Relaxed structures from a DFT study of a neutral Si atom on Ga's site in H-covered GaN(0001)

They can include metastable forms and reference structures, such as a clean host or a free molecule. Learned potentials proposed many of the starting structures, and made any amorphous part.

A slab (B3F9Ga59H18N60Si, net moment 1 μB), relaxed in r2SCAN+rVV10 with the first 45 atoms held:
150
Lattice="11.0051 0 0 -5.5026 9.5307 0 0 0 27.5" pbc="T T F"
F 0.544 0.077 6
F 2.546 1.078 6
F 7.915 2.021 6
F 6.047 3.254 6
F 8.049 4.255 6
F 2.412 5.198 6
F 0.545 6.431 6
F 2.546 7.432 6
F -3.091 8.375 6
B 1.834 0 6.457
B 7.337 3.177 6.457
B 1.834 6.354 6.457
H 7.337 0 6.987
H -0.917 1.588 6.987
H 4.586 1.588 6.987
H 1.834 3.177 6.987
H -0.917 4.765 6.987
H 4.585 4.765 6.987
H -3.668 6.354 6.987
H -0.917 7.942 6.987
H 4.585 7.942 6.987
N 1.834 0 7.997
N 7.337 0 7.997
N -0.917 1.588 7.997
N 4.586 1.588 7.997
N 1.834 3.177 7.997
N 7.337 3.177 7.997
N -0.917 4.765 7.997
N 4.585 4.765 7.997
N -3.668 6.354 7.997
N 1.834 6.354 7.997
N -0.917 7.942 7.997
N 4.585 7.942 7.997
Ga 3.668 0 8.635
Ga 9.171 0 8.635
Ga 0.917 1.588 8.635
Ga 6.42 1.588 8.635
Ga -1.834 3.177 8.635
Ga 3.668 3.177 8.635
Ga 0.917 4.765 8.635
Ga 6.42 4.765 8.635
Ga -1.834 6.354 8.635
Ga 3.668 6.354 8.635
Ga -4.585 7.942 8.635
Ga 0.917 7.942 8.635
N 9.171 0.001 10.57
N 0.912 1.592 10.579
N 6.418 1.583 10.579
N -1.827 3.177 10.579
N 3.669 3.176 10.57
N 0.912 4.761 10.577
N 6.418 4.771 10.577
N -1.833 6.354 10.572
N 3.674 6.356 10.575
N 0.913 7.948 10.578
N 6.416 7.937 10.578
N -1.828 9.529 10.578
Ga 4.587 1.584 11.227
Ga 10.086 1.59 11.233
Ga 1.83 3.178 11.221
Ga 7.339 3.178 11.215
Ga -0.917 4.764 11.234
Ga 4.587 4.771 11.224
Ga -3.67 6.354 11.229
Ga 1.835 6.355 11.213
Ga -0.916 7.944 11.234
Ga 4.586 7.941 11.23
Ga -3.668 9.529 11.216
Ga 1.834 9.529 11.229
N 4.586 1.584 13.169
N 10.084 1.588 13.176
N 1.831 3.179 13.158
N 7.34 3.178 13.167
N -0.918 4.765 13.177
N 4.587 4.771 13.161
N -3.668 6.354 13.168
N 1.836 6.355 13.159
N -0.918 7.942 13.177
N 4.583 7.942 13.168
N -3.667 9.528 13.167
N 1.838 9.529 13.168
Ga 0.919 1.59 13.803
Ga 6.426 1.586 13.806
Ga -1.835 3.177 13.829
Ga 3.667 3.183 13.785
Ga 0.923 4.771 13.812
Ga 6.419 4.767 13.813
Ga -1.839 6.354 13.819
Ga 3.666 6.356 13.822
Ga 0.923 7.94 13.818
Ga 6.415 7.938 13.817
Ga -1.837 9.528 13.822
Ga 3.667 9.525 13.826
N 0.921 1.596 15.747
N 3.664 3.185 15.713
N 3.667 0.002 15.789
N 6.422 1.586 15.751
N -1.834 3.178 15.789
N 0.93 4.767 15.754
N 6.413 4.77 15.754
N -1.841 6.355 15.76
N 3.668 6.351 15.763
N 0.928 7.941 15.755
N 6.411 7.932 15.754
N 3.666 9.521 15.763
Ga 4.594 1.625 16.341
Ga 10.103 1.557 16.394
Ga 1.844 3.181 16.392
Ga 7.307 3.182 16.396
Ga -0.893 4.793 16.394
Ga 4.579 4.764 16.393
Ga 1.842 6.357 16.442
Ga 7.329 6.353 16.443
Ga -0.893 7.916 16.396
Ga 4.581 7.933 16.446
Ga -3.71 9.522 16.388
Ga 1.836 9.527 16.442
N 1.801 0.003 18.345
N 4.522 1.707 18.338
N 1.978 3.177 18.334
N 4.531 4.616 18.332
N 7.32 0.02 18.356
N -0.87 1.583 18.354
N 7.323 3.171 18.358
N -0.881 4.783 18.354
N 7.312 6.331 18.358
N 1.814 6.361 18.36
N 4.583 7.934 18.365
N -0.917 7.95 18.356
Ga 3.65 0.019 18.612
Ga -1.82 3.18 18.631
Si 3.66 3.188 18.884
Ga 0.957 1.608 19.104
Ga 6.435 1.582 19.108
Ga 0.963 4.779 19.107
Ga 6.398 4.761 19.107
Ga 3.649 6.343 19.107
Ga -1.869 6.355 19.104
Ga 6.399 7.912 19.114
Ga 0.935 7.954 19.113
Ga 3.659 9.513 19.103
H 3.665 3.158 20.363
H 9.168 0.069 20.649
H 6.299 1.602 20.647
H 0.991 1.655 20.647
H 0.935 4.655 20.647
H 6.355 4.725 20.651
H -1.824 6.345 20.65
H -4.535 7.978 20.658
H 0.88 7.965 20.66

A slab (B3F9Ga59H18N60Si, net moment 1 μB), relaxed in r2SCAN+rVV10 with the first 45 atoms held:
150
Lattice="11.0051 0 0 -5.5026 9.5307 0 0 0 27.5" pbc="T T F"
F 0.544 0.077 6
F 2.546 1.078 6
F 7.915 2.021 6
F 6.047 3.254 6
F 8.049 4.255 6
F 2.412 5.198 6
F 0.545 6.431 6
F 2.546 7.432 6
F -3.091 8.375 6
B 1.834 0 6.457
B 7.337 3.177 6.457
B 1.834 6.354 6.457
H 7.337 0 6.987
H -0.917 1.588 6.987
H 4.586 1.588 6.987
H 1.834 3.177 6.987
H -0.917 4.765 6.987
H 4.585 4.765 6.987
H -3.668 6.354 6.987
H -0.917 7.942 6.987
H 4.585 7.942 6.987
N 1.834 0 7.997
N 7.337 0 7.997
N -0.917 1.588 7.997
N 4.586 1.588 7.997
N 1.834 3.177 7.997
N 7.337 3.177 7.997
N -0.917 4.765 7.997
N 4.585 4.765 7.997
N -3.668 6.354 7.997
N 1.834 6.354 7.997
N -0.917 7.942 7.997
N 4.585 7.942 7.997
Ga 3.668 0 8.635
Ga 9.171 0 8.635
Ga 0.917 1.588 8.635
Ga 6.42 1.588 8.635
Ga -1.834 3.177 8.635
Ga 3.668 3.177 8.635
Ga 0.917 4.765 8.635
Ga 6.42 4.765 8.635
Ga -1.834 6.354 8.635
Ga 3.668 6.354 8.635
Ga -4.585 7.942 8.635
Ga 0.917 7.942 8.635
N 3.675 0 10.576
N 9.173 0 10.572
N 0.912 1.595 10.577
N 6.419 1.584 10.577
N -1.828 3.177 10.579
N 3.668 3.179 10.569
N 0.913 4.761 10.58
N 6.415 4.769 10.58
N -1.834 6.352 10.569
N 3.675 6.354 10.579
N 0.916 7.947 10.577
N 6.415 7.935 10.577
Ga 1.832 0 11.207
Ga 7.335 0 11.228
Ga -0.917 1.592 11.234
Ga 4.587 1.589 11.223
Ga 1.833 3.177 11.228
Ga 7.339 3.177 11.217
Ga -0.917 4.763 11.234
Ga 4.585 4.768 11.234
Ga 1.836 6.354 11.217
Ga 7.335 6.353 11.228
Ga -0.915 7.941 11.223
Ga 4.586 7.939 11.233
N 1.831 0 13.151
N 7.337 0 13.167
N -0.918 1.59 13.177
N 4.586 1.592 13.16
N 1.836 3.176 13.167
N 7.34 3.176 13.168
N -0.92 4.764 13.177
N 4.583 4.766 13.177
N -3.667 6.355 13.167
N 1.837 6.355 13.168
N -0.916 7.938 13.16
N 4.584 7.94 13.177
Ga 3.667 0 13.789
Ga 9.167 0 13.816
Ga 0.922 1.586 13.813
Ga 6.418 1.587 13.813
Ga 3.667 3.173 13.818
Ga 9.169 3.177 13.831
Ga 0.92 4.764 13.811
Ga 6.422 4.767 13.811
Ga -1.836 6.358 13.818
Ga 3.667 6.354 13.831
Ga -4.58 7.944 13.813
Ga 0.915 7.944 13.813
N 3.668 0 15.717
N 9.166 0 15.754
N 0.929 1.585 15.754
N 6.412 1.581 15.754
N -1.834 3.177 15.795
N 3.666 3.165 15.757
N 0.92 4.761 15.751
N 6.422 4.769 15.751
N -1.837 6.365 15.757
N 3.668 6.354 15.794
N -4.574 7.946 15.754
N 0.909 7.95 15.754
Ga 1.851 0 16.394
Ga 7.335 0 16.439
Ga -0.894 1.56 16.396
Ga 4.577 1.573 16.394
Ga 1.834 3.176 16.439
Ga 7.3 3.171 16.396
Ga 4.599 4.731 16.396
Ga -0.903 4.799 16.396
Ga -3.668 6.355 16.439
Ga 1.798 6.359 16.396
Ga -0.925 7.958 16.394
Ga 4.609 7.971 16.396
N 1.969 0 18.344
N 4.518 1.471 18.343
N -0.984 8.059 18.344
N 7.34 0 18.352
N -0.883 1.564 18.356
N 1.832 3.18 18.352
N 7.299 3.16 18.357
N 4.59 4.724 18.357
N -0.913 4.806 18.357
N 1.796 6.371 18.357
N 7.335 6.35 18.352
N 4.619 7.966 18.357
Ga -1.834 3.177 18.622
Ga 3.668 6.354 18.623
Si 3.668 0 18.886
Ga 9.153 0 19.112
Ga 6.403 1.543 19.106
Ga 0.965 1.596 19.106
Ga 3.638 3.14 19.105
Ga 0.926 4.749 19.113
Ga 6.429 4.781 19.113
Ga -1.865 6.391 19.105
Ga -4.538 7.934 19.106
Ga 0.9 7.987 19.106
H 0.938 1.529 20.648
H 6.357 1.599 20.648
H 3.709 3.128 20.647
H -1.794 6.402 20.648
H 0.856 7.931 20.648
H -4.564 8.001 20.648
H 9.169 0 20.659
H 0.919 4.763 20.66
H 6.421 4.767 20.66

A slab (B3F9Ga59H18N60Si, net moment 1 μB), relaxed in r2SCAN+rVV10 with the first 45 atoms held:
150
Lattice="11.0051 0 0 -5.5026 9.5307 0 0 0 27.5" pbc="T T F"
F 0.544 0.077 6
F 2.546 1.078 6
F 7.915 2.021 6
F 6.047 3.254 6
F 8.049 4.255 6
F 2.412 5.198 6
F 0.545 6.431 6
F 2.546 7.432 6
F -3.091 8.375 6
B 1.834 0 6.457
B 7.337 3.177 6.457
B 1.834 6.354 6.457
H 7.337 0 6.987
H -0.917 1.588 6.987
H 4.586 1.588 6.987
H 1.834 3.177 6.987
H -0.917 4.765 6.987
H 4.585 4.765 6.987
H -3.668 6.354 6.987
H -0.917 7.942 6.987
H 4.585 7.942 6.987
N 1.834 0 7.997
N 7.337 0 7.997
N -0.917 1.588 7.997
N 4.586 1.588 7.997
N 1.834 3.177 7.997
N 7.337 3.177 7.997
N -0.917 4.765 7.997
N 4.585 4.765 7.997
N -3.668 6.354 7.997
N 1.834 6.354 7.997
N -0.917 7.942 7.997
N 4.585 7.942 7.997
Ga 3.668 0 8.635
Ga 9.171 0 8.635
Ga 0.917 1.588 8.635
Ga 6.42 1.588 8.635
Ga -1.834 3.177 8.635
Ga 3.668 3.177 8.635
Ga 0.917 4.765 8.635
Ga 6.42 4.765 8.635
Ga -1.834 6.354 8.635
Ga 3.668 6.354 8.635
Ga -4.585 7.942 8.635
Ga 0.917 7.942 8.635
N 9.171 -0.001 10.572
N 0.914 1.594 10.579
N 6.419 1.583 10.575
N -1.829 3.178 10.579
N 3.668 3.179 10.567
N 0.913 4.759 10.58
N 6.415 4.769 10.581
N -1.833 6.354 10.57
N 3.676 6.353 10.579
N 0.913 7.948 10.579
N 6.416 7.938 10.578
N -1.828 9.529 10.573
Ga 1.837 0 11.215
Ga 7.334 0.001 11.229
Ga -0.917 1.591 11.231
Ga 4.586 1.586 11.211
Ga 1.834 3.176 11.229
Ga 7.337 3.175 11.218
Ga -0.918 4.764 11.233
Ga 4.584 4.766 11.234
Ga -3.669 6.354 11.228
Ga 1.836 6.354 11.214
Ga -0.918 7.945 11.231
Ga 4.587 7.94 11.233
N 4.584 1.588 13.141
N 1.845 0.001 13.164
N 7.331 0.006 13.171
N -0.918 1.589 13.17
N 1.844 3.174 13.171
N 7.333 3.17 13.172
N -0.92 4.766 13.175
N 4.58 4.758 13.181
N -3.666 6.355 13.163
N 1.836 6.355 13.161
N 4.586 7.941 13.175
N -0.923 7.951 13.173
Ga 3.675 0.015 13.814
Ga 9.166 0.001 13.813
Ga 0.92 1.584 13.813
Ga 6.402 1.587 13.803
Ga 3.675 3.159 13.807
Ga 9.168 3.176 13.827
Ga 0.921 4.763 13.809
Ga 6.424 4.77 13.81
Ga -1.836 6.361 13.823
Ga 3.666 6.352 13.827
Ga -4.577 7.945 13.818
Ga 0.915 7.941 13.814
N 9.145 0.004 15.745
N 0.921 1.584 15.742
N 0.934 4.745 15.742
N 6.425 4.773 15.743
N 0.913 7.943 15.742
N -4.558 7.962 15.749
N 3.744 0.131 15.782
N 6.269 1.584 15.771
N 3.74 3.044 15.773
N 9.147 3.17 15.779
N 3.674 6.33 15.779
N -1.831 6.387 15.752
Si 4.585 1.587 16.384
Ga 10.102 1.56 16.401
Ga 1.832 3.152 16.442
Ga 7.285 3.178 16.404
Ga 4.613 4.722 16.403
Ga -0.905 4.799 16.398
Ga 1.803 6.351 16.402
Ga 4.61 7.969 16.398
Ga 1.814 9.516 16.442
Ga 1.843 0.021 16.451
Ga -3.662 6.365 16.451
Ga -0.902 7.96 16.451
N 4.6 1.612 18.111
N 7.329 0 18.337
N 10.096 1.566 18.346
N 1.838 3.17 18.337
N 7.312 3.176 18.344
N 4.598 4.743 18.344
N -0.901 4.781 18.345
N 1.811 6.349 18.346
N 4.592 7.963 18.345
N 1.822 0.001 18.352
N 7.336 6.352 18.352
N -0.909 7.932 18.352
Ga -1.832 3.175 18.629
Ga 3.666 6.354 18.629
Ga 3.678 0.016 19.046
Ga 6.382 1.562 19.032
Ga 3.665 3.131 19.031
Ga 9.137 0.002 19.101
Ga 0.94 1.587 19.11
Ga 0.936 4.736 19.102
Ga 6.435 4.792 19.112
Ga -1.846 6.374 19.105
Ga -4.562 7.941 19.106
Ga 0.905 7.961 19.11
H 9.153 0.009 20.647
H 6.222 1.594 20.565
H 3.772 3.009 20.564
H 0.934 4.754 20.647
H 0.873 1.622 20.653
H 6.409 4.748 20.656
H -1.827 6.312 20.65
H 0.968 7.921 20.653
H 6.38 7.928 20.651

A slab (B3F9Ga59H18N60Si, net moment 1 μB), relaxed in r2SCAN+rVV10 with the first 45 atoms held:
150
Lattice="11.0051 0 0 -5.5026 9.5307 0 0 0 27.5" pbc="T T F"
F 0.544 0.077 6
F 2.546 1.078 6
F 7.915 2.021 6
F 6.047 3.254 6
F 8.049 4.255 6
F 2.412 5.198 6
F 0.545 6.431 6
F 2.546 7.432 6
F -3.091 8.375 6
B 1.834 0 6.457
B 7.337 3.177 6.457
B 1.834 6.354 6.457
H 7.337 0 6.987
H -0.917 1.588 6.987
H 4.586 1.588 6.987
H 1.834 3.177 6.987
H -0.917 4.765 6.987
H 4.585 4.765 6.987
H -3.668 6.354 6.987
H -0.917 7.942 6.987
H 4.585 7.942 6.987
N 1.834 0 7.997
N 7.337 0 7.997
N -0.917 1.588 7.997
N 4.586 1.588 7.997
N 1.834 3.177 7.997
N 7.337 3.177 7.997
N -0.917 4.765 7.997
N 4.585 4.765 7.997
N -3.668 6.354 7.997
N 1.834 6.354 7.997
N -0.917 7.942 7.997
N 4.585 7.942 7.997
Ga 3.668 0 8.635
Ga 9.171 0 8.635
Ga 0.917 1.588 8.635
Ga 6.42 1.588 8.635
Ga -1.834 3.177 8.635
Ga 3.668 3.177 8.635
Ga 0.917 4.765 8.635
Ga 6.42 4.765 8.635
Ga -1.834 6.354 8.635
Ga 3.668 6.354 8.635
Ga -4.585 7.942 8.635
Ga 0.917 7.942 8.635
N 9.17 0 10.57
N 0.914 1.593 10.581
N 6.418 1.584 10.576
N -1.829 3.178 10.579
N 3.668 3.178 10.567
N 0.913 4.758 10.578
N 6.416 4.77 10.58
N -1.832 6.354 10.572
N 3.677 6.353 10.576
N 0.913 7.948 10.579
N 6.417 7.938 10.578
N -1.829 9.529 10.575
Ga 7.335 0.001 11.229
Ga -0.919 1.591 11.231
Ga 4.585 1.587 11.212
Ga 1.834 3.177 11.229
Ga 7.337 3.177 11.218
Ga -0.916 4.763 11.234
Ga 4.585 4.767 11.232
Ga 1.836 6.353 11.212
Ga 7.335 6.354 11.228
Ga -0.917 7.945 11.233
Ga 4.586 7.94 11.231
Ga -3.667 9.53 11.216
N 4.583 1.588 13.146
N 1.842 0 13.17
N 7.334 0.006 13.172
N 10.085 1.589 13.17
N 1.845 3.177 13.172
N 7.333 3.173 13.173
N -0.918 4.765 13.176
N 4.582 4.758 13.174
N -3.669 6.354 13.164
N 1.838 6.354 13.154
N -0.92 7.95 13.179
N 4.584 7.941 13.168
Ga 3.673 0.012 13.808
Ga 0.916 1.591 13.806
Ga 6.406 1.587 13.797
Ga 3.676 3.167 13.809
Ga 9.167 3.176 13.828
Ga 0.925 4.769 13.816
Ga 6.419 4.771 13.818
Ga -1.84 6.356 13.817
Ga 3.666 6.352 13.827
Ga 0.926 7.936 13.812
Ga 6.418 7.941 13.819
Ga 3.667 9.527 13.82
N 0.911 1.596 15.737
N 0.942 4.752 15.746
N 6.418 4.78 15.748
N 0.934 7.934 15.741
N 3.644 9.527 15.748
N 3.742 0.128 15.798
N 6.271 1.589 15.768
N 3.741 3.054 15.774
N 9.145 3.171 15.78
N 3.677 6.329 15.759
N -1.832 6.379 15.751
N -4.573 7.954 15.752
Si 4.593 1.609 16.349
Ga 1.793 0.02 16.404
Ga 10.09 1.556 16.401
Ga 1.833 3.162 16.442
Ga 7.282 3.19 16.404
Ga -0.894 4.794 16.399
Ga -0.869 7.922 16.405
Ga 4.582 7.935 16.448
Ga 1.822 9.513 16.441
Ga 4.602 4.761 16.451
Ga 1.849 6.345 16.451
Ga -3.668 6.363 16.454
N 4.599 1.6 18.1
N 1.815 0.016 18.347
N 7.335 -0.001 18.336
N -0.901 1.575 18.345
N 1.836 3.181 18.337
N 7.31 3.166 18.346
N -0.913 4.79 18.344
N -0.906 7.931 18.348
N 4.594 4.741 18.355
N 1.817 6.356 18.357
N 7.332 6.355 18.357
N 4.593 7.959 18.356
Ga 3.666 0.001 18.579
Ga -1.834 3.178 18.628
Ga 6.414 1.556 19.034
Ga 3.659 3.181 19.039
Ga 0.928 1.625 19.112
Ga 0.941 4.77 19.104
Ga 6.406 4.787 19.117
Ga -1.867 6.356 19.111
Ga 3.666 6.356 19.1
Ga 0.949 7.942 19.113
Ga 6.405 7.924 19.113
Ga 3.657 9.514 19.103
H 3.747 2.87 20.549
H 9.139 0.072 20.647
H 6.16 1.552 20.554
H 0.882 4.718 20.649
H 0.91 1.593 20.654
H 6.469 4.723 20.66
H -1.81 6.364 20.654
H -4.533 7.99 20.655
H 0.878 7.98 20.655

A slab (B3F9Ga59H18N60Si, net moment 1 μB), relaxed in r2SCAN+rVV10 with the first 45 atoms held:
150
Lattice="11.0051 0 0 -5.5026 9.5307 0 0 0 27.5" pbc="T T F"
F 0.544 0.077 6
F 2.546 1.078 6
F 7.915 2.021 6
F 6.047 3.254 6
F 8.049 4.255 6
F 2.412 5.198 6
F 0.545 6.431 6
F 2.546 7.432 6
F -3.091 8.375 6
B 1.834 0 6.457
B 7.337 3.177 6.457
B 1.834 6.354 6.457
H 7.337 0 6.987
H -0.917 1.588 6.987
H 4.586 1.588 6.987
H 1.834 3.177 6.987
H -0.917 4.765 6.987
H 4.585 4.765 6.987
H -3.668 6.354 6.987
H -0.917 7.942 6.987
H 4.585 7.942 6.987
N 1.834 0 7.997
N 7.337 0 7.997
N -0.917 1.588 7.997
N 4.586 1.588 7.997
N 1.834 3.177 7.997
N 7.337 3.177 7.997
N -0.917 4.765 7.997
N 4.585 4.765 7.997
N -3.668 6.354 7.997
N 1.834 6.354 7.997
N -0.917 7.942 7.997
N 4.585 7.942 7.997
Ga 3.668 0 8.635
Ga 9.171 0 8.635
Ga 0.917 1.588 8.635
Ga 6.42 1.588 8.635
Ga -1.834 3.177 8.635
Ga 3.668 3.177 8.635
Ga 0.917 4.765 8.635
Ga 6.42 4.765 8.635
Ga -1.834 6.354 8.635
Ga 3.668 6.354 8.635
Ga -4.585 7.942 8.635
Ga 0.917 7.942 8.635
N 3.674 0.001 10.58
N 9.171 0.002 10.57
N 0.912 1.591 10.576
N 6.414 1.583 10.58
N -1.827 3.177 10.58
N 3.671 3.177 10.567
N 0.912 4.761 10.575
N 6.415 4.771 10.578
N -1.833 6.352 10.571
N 3.674 6.353 10.578
N 0.914 7.947 10.578
N 6.418 7.938 10.578
Ga 1.834 0 11.217
Ga 7.335 0 11.229
Ga -0.917 1.59 11.234
Ga 4.584 1.588 11.234
Ga 1.833 3.177 11.209
Ga 7.337 3.178 11.214
Ga -0.915 4.763 11.234
Ga 4.585 4.766 11.232
Ga 1.834 6.353 11.215
Ga 7.335 6.354 11.229
Ga -0.916 7.944 11.23
Ga 4.586 7.941 11.228
N 1.836 3.178 13.139
N 1.833 0.007 13.172
N -0.911 1.589 13.181
N 4.577 1.596 13.181
N 7.338 3.178 13.161
N -0.909 4.763 13.181
N 4.578 4.759 13.174
N 1.833 6.346 13.165
N -3.668 6.354 13.166
N -0.918 7.943 13.169
N 4.583 7.941 13.162
N 1.836 9.53 13.166
Ga 0.928 1.605 13.797
Ga 6.422 1.588 13.81
Ga 3.65 3.182 13.809
Ga 9.165 3.177 13.824
Ga 0.931 4.754 13.805
Ga 6.416 4.766 13.817
Ga -1.837 6.354 13.815
Ga 3.668 6.357 13.824
Ga 0.922 7.938 13.816
Ga 6.415 7.941 13.816
Ga -1.834 9.527 13.823
Ga 3.668 9.525 13.821
N 9.184 0.007 15.75
N 6.398 1.592 15.744
N 6.391 4.767 15.748
N -1.821 6.337 15.747
N 0.932 7.919 15.747
N -4.586 7.957 15.747
N 0.991 1.717 15.771
N 3.515 3.182 15.777
N 9.164 3.177 15.772
N 0.998 4.635 15.774
N 3.671 6.36 15.752
N -1.832 9.525 15.772
Ga 1.817 0.006 16.396
Ga -0.904 1.578 16.396
Ga 4.577 1.612 16.396
Si 1.834 3.178 16.389
Ga 7.294 3.183 16.405
Ga -0.893 4.77 16.397
Ga 4.566 4.785 16.447
Ga 1.859 6.347 16.447
Ga 7.332 6.354 16.444
Ga -0.891 7.909 16.406
Ga 1.835 9.527 16.444
Ga 4.586 7.944 16.451
N 1.832 3.175 18.119
N 1.813 0.009 18.332
N -0.899 1.575 18.333
N 4.595 1.604 18.334
N 4.588 4.746 18.347
N -0.908 4.781 18.335
N 1.814 6.347 18.347
N 7.332 6.352 18.347
N 1.834 9.527 18.347
N 7.314 3.17 18.352
N -0.912 7.919 18.351
N 4.594 7.956 18.359
Ga 9.166 3.175 18.638
Ga -1.834 9.527 18.636
Ga 0.939 1.626 19.033
Ga 3.643 3.194 19.036
Ga 0.944 4.752 19.037
Ga 6.432 1.558 19.104
Ga 6.404 4.785 19.106
Ga -1.867 6.35 19.104
Ga 3.668 6.354 19.104
Ga 0.941 7.939 19.106
Ga 6.407 7.923 19.104
Ga 3.657 9.51 19.103
H 9.18 0.086 20.646
H 6.38 1.593 20.648
H 1.009 1.747 20.566
H 3.454 3.115 20.563
H 0.971 4.548 20.564
H -1.811 6.323 20.648
H -4.515 7.995 20.647
H 6.443 4.739 20.651
H 0.88 7.95 20.651

A slab (B3F9Ga59H18N60Si, net moment 1 μB), relaxed in r2SCAN+rVV10 with the first 45 atoms held:
150
Lattice="11.0051 0 0 -5.5026 9.5307 0 0 0 27.5" pbc="T T F"
F 0.544 0.077 6
F 2.546 1.078 6
F 7.915 2.021 6
F 6.047 3.254 6
F 8.049 4.255 6
F 2.412 5.198 6
F 0.545 6.431 6
F 2.546 7.432 6
F -3.091 8.375 6
B 1.834 0 6.457
B 7.337 3.177 6.457
B 1.834 6.354 6.457
H 7.337 0 6.987
H -0.917 1.588 6.987
H 4.586 1.588 6.987
H 1.834 3.177 6.987
H -0.917 4.765 6.987
H 4.585 4.765 6.987
H -3.668 6.354 6.987
H -0.917 7.942 6.987
H 4.585 7.942 6.987
N 1.834 0 7.997
N 7.337 0 7.997
N -0.917 1.588 7.997
N 4.586 1.588 7.997
N 1.834 3.177 7.997
N 7.337 3.177 7.997
N -0.917 4.765 7.997
N 4.585 4.765 7.997
N -3.668 6.354 7.997
N 1.834 6.354 7.997
N -0.917 7.942 7.997
N 4.585 7.942 7.997
Ga 3.668 0 8.635
Ga 9.171 0 8.635
Ga 0.917 1.588 8.635
Ga 6.42 1.588 8.635
Ga -1.834 3.177 8.635
Ga 3.668 3.177 8.635
Ga 0.917 4.765 8.635
Ga 6.42 4.765 8.635
Ga -1.834 6.354 8.635
Ga 3.668 6.354 8.635
Ga -4.585 7.942 8.635
Ga 0.917 7.942 8.635
N 3.674 0.001 10.578
N 9.172 0.002 10.571
N 0.912 1.592 10.575
N 6.415 1.583 10.578
N -1.827 3.177 10.58
N 3.671 3.177 10.567
N 0.912 4.762 10.576
N 6.414 4.77 10.58
N -1.834 6.352 10.57
N 3.674 6.353 10.58
N 0.915 7.946 10.578
N 6.417 7.938 10.578
Ga 1.834 0.001 11.215
Ga 7.335 0 11.229
Ga -0.915 1.591 11.234
Ga 4.585 1.588 11.232
Ga 1.833 3.176 11.209
Ga 7.337 3.176 11.214
Ga -0.916 4.764 11.234
Ga 4.584 4.766 11.234
Ga 1.834 6.354 11.217
Ga 7.335 6.354 11.229
Ga -0.917 7.944 11.228
Ga 4.587 7.941 11.231
N 1.836 3.175 13.139
N 1.833 0.008 13.165
N 7.337 0 13.166
N -0.909 1.591 13.181
N 4.578 1.594 13.174
N 7.338 3.176 13.16
N -0.911 4.764 13.181
N 4.577 4.758 13.181
N 1.833 6.347 13.172
N -3.667 6.355 13.166
N -0.919 7.943 13.162
N 4.585 7.942 13.169
Ga 9.168 -0.001 13.815
Ga 0.932 1.6 13.805
Ga 6.416 1.588 13.817
Ga 3.65 3.172 13.809
Ga 9.165 3.177 13.824
Ga 0.928 4.749 13.797
Ga 6.422 4.766 13.81
Ga -1.834 6.36 13.821
Ga 3.669 6.358 13.824
Ga -4.581 7.946 13.817
Ga 0.913 7.943 13.816
Ga -1.834 9.527 13.824
N 9.185 0.017 15.747
N 6.392 1.587 15.748
N 6.399 4.761 15.744
N -1.821 6.346 15.75
N 0.917 7.927 15.747
N -4.57 7.966 15.748
N 0.998 1.719 15.774
N 3.515 3.172 15.777
N 9.164 3.177 15.772
N 0.992 4.637 15.771
N 3.671 6.359 15.772
N -1.831 9.525 15.752
Ga 1.861 0.007 16.448
Ga 7.332 0 16.444
Ga -0.892 1.584 16.397
Ga 4.567 1.568 16.448
Si 1.835 3.176 16.389
Ga 7.294 3.171 16.405
Ga 4.578 4.741 16.396
Ga -0.904 4.776 16.396
Ga 1.817 6.348 16.396
Ga -3.667 6.357 16.444
Ga 4.612 7.976 16.405
Ga -0.916 7.94 16.451
N 1.833 3.178 18.119
N 1.816 0.006 18.346
N 7.333 0.001 18.347
N -0.908 1.572 18.335
N 4.589 1.607 18.346
N 4.595 4.749 18.334
N -0.899 4.778 18.333
N 1.813 6.344 18.333
N -3.668 6.358 18.347
N 7.314 3.183 18.352
N -0.909 7.928 18.358
N 4.591 7.964 18.351
Ga 9.167 3.178 18.637
Ga 3.669 6.358 18.636
Ga 0.945 1.601 19.037
Ga 3.643 3.159 19.036
Ga 0.939 4.727 19.033
Ga 3.669 -0.001 19.105
Ga 9.138 0.003 19.103
Ga 6.404 1.569 19.106
Ga 6.433 4.796 19.104
Ga -1.845 6.375 19.103
Ga -4.561 7.946 19.106
Ga 0.904 7.962 19.104
H 9.194 0.031 20.648
H 0.972 1.803 20.564
H 3.455 3.236 20.563
H 1.01 4.604 20.566
H 6.381 4.761 20.648
H -1.824 6.268 20.646
H 0.986 7.89 20.647
H 6.443 1.615 20.651
H 6.385 7.935 20.651
